Relaxed crystal structures

Sr2Nb2O7 (Fd-3m), relaxed in r2SCAN:
{"group": "Fd-3m", "origin": 2, "cell": {"a": 10.652}, "sites": [["Sr", "16c", 0, 0, 0], ["Nb", "16d", 0.5, 0.5, 0.5], ["O", "8a", 0.125, 0.125, 0.125], ["O", "48f", 0.4379, 0.125, 0.125]]}
